Relaxed structures: P3221 CaIr2P2(10-10) on P-3m1 HfS2(0001)

1 cell of CaIr2P2(10-10) on 4 of HfS2(0001), with [1-210] along [1-100]; the film is strained by +3.1% and −4.6% in the plane and +1.3% along its normal. The learned potential PET-MAD placed the film on the substrate, for up to three pairs of terminations. DFT then relaxed up to 6 Å on each side of the interface, with the rest of the substrate held and the rest of the film rigid, and the same atoms of each slab alone.

The interface (12 Ca, 16 Hf, 24 Ir, 24 P and 32 S atoms), relaxed in r2SCAN+rVV10:
108
Lattice="0 6.287 0 -7.2596 0 0 0 0 60.48" pbc="T T F"
S -5.446 1.04 7.727
S -1.817 1.04 7.727
S -3.632 4.183 7.727
S -0.002 4.183 7.727
Hf -5.45 3.13 9.163
Hf -1.82 3.13 9.163
Hf -3.635 6.273 9.163
Hf -0.005 6.273 9.163
S -3.633 2.088 10.597
S -0.003 2.088 10.597
S -5.448 5.232 10.597
S -1.818 5.232 10.597
S -5.445 1.048 13.608
S -1.815 1.048 13.608
S -3.63 4.191 13.608
S 0 4.191 13.608
Hf -3.63 0 15.044
Hf 0 0 15.044
Hf -5.445 3.143 15.044
Hf -1.815 3.143 15.044
S -3.63 2.096 16.48
S 0 2.096 16.48
S -5.445 5.239 16.48
S -1.815 5.239 16.48
S -5.445 1.048 19.493
S -1.815 1.048 19.493
S -3.63 4.191 19.493
S 0 4.191 19.493
Hf -3.63 0 20.929
Hf 0 0 20.929
Hf -5.445 3.143 20.929
Hf -1.815 3.143 20.929
S -3.63 2.096 22.365
S 0 2.096 22.365
S -5.445 5.239 22.365
S -1.815 5.239 22.365
S -5.409 1.085 25.295
S -1.818 1.109 25.325
S 0 4.141 25.35
S -3.616 4.161 25.365
Hf -7.24 6.283 26.637
Hf -3.597 0.002 26.71
Hf -5.439 3.133 26.829
Hf -1.816 3.173 26.834
S -5.424 5.342 28.145
S -1.766 5.277 28.243
S -7.255 2.012 28.265
S -3.643 2.043 28.299
Ir -5.505 2.707 29.857
Ca -6.841 5.647 30.488
P -3.918 3.919 30.864
P -7.089 2.82 31.433
Ir -1.906 3.744 32.003
P -2.301 5.974 32.073
Ir -0.744 1.151 32.728
Ca -4.325 1.769 32.733
Ir -4.346 5.079 32.797
P -6.442 6.003 33.439
Ir -6.75 3.735 33.552
P -1.585 2.762 34.094
P -4.654 3.83 34.728
Ca -1.926 5.531 34.997
Ir -5.585 5.729 35.557
Ir -3.093 2.584 35.738
Ca -6.737 2.395 36.279
P -4.012 0.668 36.586
P -7.081 5.945 37.2
Ir -1.917 0.603 37.776
P -2.25 2.87 37.86
Ir -4.338 1.914 38.521
Ir -0.697 4.327 38.545
Ca -4.349 4.884 38.531
P -6.42 2.878 39.224
Ir -6.744 0.61 39.305
P -1.594 5.954 39.882
P -4.617 0.678 40.468
Ca -1.901 2.398 40.793
Ir -5.578 2.567 41.343
Ir -3.093 5.727 41.518
Ca -6.737 5.538 42.06
P -4.012 3.811 42.366
P -7.081 2.801 42.981
Ir -1.917 3.746 43.556
P -2.25 6.014 43.64
Ir -0.697 1.184 44.325
Ca -4.349 1.741 44.312
Ir -4.338 5.058 44.302
P -6.42 6.022 45.004
Ir -6.744 3.753 45.085
P -1.594 2.811 45.662
P -4.617 3.822 46.248
Ca -1.901 5.542 46.573
Ir -5.578 5.711 47.124
Ir -3.093 2.584 47.299
Ca -6.731 2.473 47.928
P -4.027 0.664 48.145
P -7.102 5.987 48.73
Ir -1.93 0.659 49.279
P -2.263 2.937 49.408
Ir -4.365 2.026 50.003
Ir -0.717 4.387 50.089
Ca -4.377 5.003 50.23
Ir -6.78 0.701 50.794
P -6.392 2.964 50.893
P -1.523 6.022 51.474
P -4.835 0.927 52.04
Ca -2.112 2.499 52.245
Ir -3.154 6.072 52.848

The strained slab of P3221 CaIr2P2(10-10) alone (12 Ca, 24 Ir and 24 P atoms), relaxed in r2SCAN+rVV10:
60
Lattice="0 6.287 0 -7.2596 0 0 0 0 36" pbc="T T F"
Ir -5.543 2.852 6.551
Ca -6.641 5.495 7.212
P -3.834 3.964 7.307
P -7.171 2.697 7.941
Ir -1.917 3.692 8.581
P -2.285 5.915 8.67
Ca -4.339 1.76 9.245
Ir -0.763 1.098 9.324
Ir -4.337 5.038 9.326
P -6.439 5.95 10.031
Ir -6.763 3.666 10.092
P -1.602 2.715 10.676
P -4.671 3.762 11.272
Ca -1.955 5.458 11.586
Ir -5.591 5.651 12.136
Ir -3.11 2.519 12.31
Ca -6.754 2.33 12.851
P -4.029 0.603 13.158
P -7.098 5.88 13.772
Ir -1.934 0.538 14.348
P -2.267 2.806 14.432
Ir -4.355 1.85 15.093
Ir -0.714 4.263 15.117
Ca -4.365 4.82 15.103
P -6.437 2.814 15.796
Ir -6.761 0.545 15.877
P -1.611 5.89 16.453
P -4.634 0.614 17.04
Ca -1.918 2.334 17.365
Ir -5.595 2.503 17.915
Ir -3.11 5.663 18.09
Ca -6.754 5.474 18.632
P -4.029 3.747 18.938
P -7.098 2.737 19.553
Ir -1.934 3.682 20.128
P -2.267 5.949 20.212
Ir -0.714 1.119 20.897
Ca -4.365 1.676 20.883
Ir -4.355 4.993 20.873
P -6.437 5.957 21.576
Ir -6.761 3.689 21.657
P -1.611 2.746 22.234
P -4.634 3.757 22.82
Ca -1.918 5.478 23.145
Ir -5.595 5.646 23.695
Ir -3.11 2.519 23.87
Ca -6.748 2.409 24.5
P -4.044 0.6 24.717
P -7.119 5.923 25.301
Ir -1.947 0.594 25.85
P -2.28 2.873 25.98
Ir -4.382 1.962 26.574
Ir -0.734 4.323 26.661
Ca -4.394 4.939 26.801
Ir -6.797 0.636 27.366
P -6.409 2.9 27.465
P -1.54 5.957 28.046
P -4.852 0.862 28.612
Ca -2.129 2.434 28.817
Ir -3.171 6.007 29.42
